Triclinic CaMnBrCl5 from first principles

This crystal was modelled from CaMnCl6 (C2; itself a constructed crystal) by replacing 16.7% of the Cl by Br in an ordered pattern.

Our DFT code relaxed the cell in r2SCAN+rVV10, with our DFT code's soft PAW datasets, plane waves to 500 eV, Gaussian smearing of 0.02 eV. That geometry also served for G0W0@r2SCAN (VASP). A copy was also relaxed with rVV10 (our DFT code).

Computing times, on virtual CPUs of a shared Intel Xeon server
Method | k-points | One run
r2SCAN+rVV10 (our DFT code) | 5×5×5 | 3.8 min on 4 CPUs
rVV10 (our DFT code) | 5×5×5 | 3.7 min on 2 CPUs
HSE06 (VASP) | 3×3×3 | not given
G0W0@r2SCAN (VASP) | 2×2×2 | not given
evGW0@r2SCAN (VASP) | 2×2×2 | not given
PBEsol+DMFT (w2dynamics) | 6×6×6 | not given
One run is the wall time to compute the 8-atom cell from scratch, at fixed geometry with those k-points, plus any analysis of its bands, orbitals and charges, which differs between methods. DMFT's k-points and times are for primitive cells, which can have fewer atoms, and one run covers its bands and all the iterations of its loop.

The G0W0@r2SCAN gap is rough, as its basis and k-mesh aren't fully converged. The formation energy's elemental references include the Br2 molecule and antiferromagnetic fcc Mn. Bulk CaMnBrCl5 was computed with parallel spins. At its relaxed geometry under rVV10, the lower of two antiparallel starts ends within 15 meV per magnetic atom, so the true order is left open.

The crystal is triclinic, P1 (No. 1), with a = 6.108 Å, b = 6.475 Å, c = 6.560 Å, α = 60.5°, β = 78.9°, γ = 69.3°. Its sites are Br (0.736, 0.428, 0.624); Cl (0.235, 0.976, 0.607), (0.770, 0.690, 0.046), (0.247, 0.256, 0.043), (0.227, 0.543, 0.336), (0.774, 0.117, 0.337); Ca (0.011, 0.995, 0.999); Mn (0.001, 0.334, 0.329).

Property | r2SCAN+rVV10 | G0W0@r2SCAN | rVV10
Band gap (eV) | 1.22 | 3.13 | 1.07
Formation energy (eV/atom) | −1.746 | n/a | −1.601
Spin moment per atom (μB) | 0.38 | n/a | 0.38
Volume per atom (Å³) | 26.40 | n/a | 26.35

In r2SCAN+rVV10 the valence edge is mainly Br p and Cl p; the conduction edge is mainly Mn d and Cl p. The self-consistent evGW0@r2SCAN in the program VASP gives a band gap of 3.58 eV. Dynamical mean-field theory (PBEsol+DMFT in w2dynamics; U = 6.8 eV and J = 0.76 eV on Mn d; a static U of 3 eV on Br p and 4 eV on Cl p) describes the paramagnet at 600 K. Such results depend on U and J, and a gap is typically 0.6 eV off. The paramagnet is an insulator, whose states are 6% Mn d just below the gap and 42% just above. It has a gap of about 1.6 eV and unscreened d moments of up to 3.3 μB.

At 0 K, r2SCAN+rVV10 finds no imaginary vibration at the zone centre.